Relaxed structures: I41md TaP(001) on Fm-3m TiC(100)

4 cells of TaP(001) on 5 of TiC(100), with [100] along [01-3]; the film is strained by +3.1% and +3.1% in the plane and −2.3% along its normal. The learned potential PET-MAD placed the film on the substrate, for up to three pairs of terminations. DFT then relaxed up to 6 Å on each side of the interface, with the rest of the substrate held and the rest of the film rigid, and the same atoms of each slab alone.

The interface (30 C, 20 P, 20 Ta and 30 Ti atoms), relaxed in r2SCAN+rVV10:
100
Lattice="3.0589 6.1178 0 -6.1178 3.0589 0 0 0 38.4" pbc="T T F"
C -0.001 0 6.759
C -3.06 3.059 6.759
C -0.001 3.059 6.759
C -3.06 6.118 6.759
C -0.001 6.118 6.759
Ti -1.531 1.53 6.859
Ti -4.59 4.589 6.859
Ti -1.531 4.589 6.859
Ti 1.528 4.589 6.859
Ti -1.531 7.648 6.859
Ti -0.001 0.002 8.949
C -1.531 1.529 8.932
Ti -3.06 3.061 8.949
Ti -0.001 3.061 8.949
C -4.59 4.588 8.932
C -1.531 4.588 8.932
C 1.528 4.588 8.932
Ti -3.06 6.12 8.949
Ti -0.001 6.12 8.949
C -1.531 7.647 8.932
Ti -1.531 1.532 11.093
C -3.059 3.058 11.085
C 0 3.058 11.085
Ti -4.589 4.591 11.093
Ti -1.531 4.591 11.093
Ti 1.528 4.591 11.093
C -3.059 6.117 11.085
C 0 6.117 11.085
C 3.059 6.117 11.085
Ti -1.53 7.65 11.093
Ti 0.002 0.005 13.23
Ti -3.061 3.067 13.235
Ti -0.001 3.064 13.223
Ti -3.06 6.114 13.238
Ti -0.005 6.111 13.228
C -1.536 1.536 13.268
C -4.586 4.594 13.261
C -1.531 4.587 13.26
C 1.535 4.592 13.264
C -1.532 7.647 13.27
Ti -1.558 1.54 15.343
C 0 0.019 15.424
C -3.086 3.048 15.446
C 0 3.054 15.398
Ti -4.586 4.593 15.377
Ti -1.554 4.575 15.394
Ti 1.57 4.598 15.37
C -3.041 6.125 15.438
C -0.005 6.127 15.406
Ti -1.53 7.652 15.354
Ti 0.025 3.084 17.388
Ti 0.006 6.013 17.426
Ti -0.054 0.109 17.485
Ti -3.133 3.037 17.547
Ti -3.01 6.115 17.525
C -1.497 4.511 17.642
C 1.619 4.622 17.631
C -4.607 4.664 17.688
C -1.621 1.593 17.849
C -1.546 7.607 17.965
Ta -1.449 3.594 19.736
Ta -4.623 5.121 19.772
Ta 0.014 6.902 19.84
Ta -2.999 8.068 19.819
P 0.758 4.444 20.633
P -0.707 1.262 20.671
P -3.808 2.946 20.685
P -2.282 5.846 20.653
Ta -2.276 2.089 22.545
Ta -0.742 5.149 22.538
Ta -3.809 6.672 22.526
Ta -5.334 3.607 22.566
P 0.021 2.855 23.444
P -1.509 7.437 23.45
P -3.039 4.384 23.453
P 1.545 5.908 23.456
Ta -0.744 1.321 25.317
Ta -3.803 2.85 25.317
Ta 0.786 4.379 25.317
Ta -2.273 5.909 25.317
P -1.507 3.615 26.216
P -4.566 5.145 26.216
P 0.023 6.674 26.216
P -3.036 8.204 26.216
Ta 0.019 2.845 28.073
Ta -3.039 4.375 28.073
Ta 1.549 5.904 28.073
Ta -1.51 7.434 28.073
P -2.274 2.079 28.992
P -5.333 3.609 28.992
P -0.744 5.138 28.992
P -3.803 6.668 28.992
Ta -1.507 3.608 30.927
Ta -4.566 5.138 30.927
Ta 0.022 6.667 30.927
Ta -3.037 8.197 30.927
P -0.747 1.314 31.769
P -3.806 2.844 31.769
P 0.783 4.373 31.769
P -2.276 5.903 31.769

The strained slab of I41md TaP(001) alone (20 P and 20 Ta atoms), relaxed in r2SCAN+rVV10:
40
Lattice="3.0589 6.1178 0 -6.1178 3.0589 0 0 0 25.6" pbc="T T F"
Ta -1.504 3.628 6.829
Ta -4.563 5.158 6.829
Ta 0.026 6.687 6.829
Ta -3.033 8.217 6.829
P -0.739 1.334 7.444
P -3.798 2.864 7.444
P 0.79 4.393 7.444
P -2.269 5.923 7.444
Ta -2.269 2.098 9.391
Ta -5.328 3.627 9.391
Ta -0.74 5.157 9.391
Ta -3.799 6.686 9.391
P 0.025 2.863 10.319
P -3.034 4.392 10.319
P 1.555 5.921 10.319
P -1.504 7.451 10.319
Ta -0.74 1.333 12.188
Ta -3.799 2.863 12.188
Ta 0.789 4.392 12.188
Ta -2.27 5.921 12.188
P -1.503 3.628 13.087
P -4.562 5.157 13.087
P 0.026 6.687 13.087
P -3.033 8.216 13.087
Ta 0.023 2.858 14.943
Ta -3.036 4.387 14.943
Ta 1.553 5.917 14.943
Ta -1.506 7.446 14.943
P -2.27 2.092 15.863
P -5.329 3.621 15.863
P -0.741 5.151 15.863
P -3.8 6.68 15.863
Ta -1.504 3.621 17.798
Ta -4.563 5.15 17.798
Ta 0.026 6.68 17.798
Ta -3.033 8.209 17.798
P -0.743 1.327 18.639
P -3.802 2.856 18.639
P 0.786 4.386 18.639
P -2.273 5.915 18.639
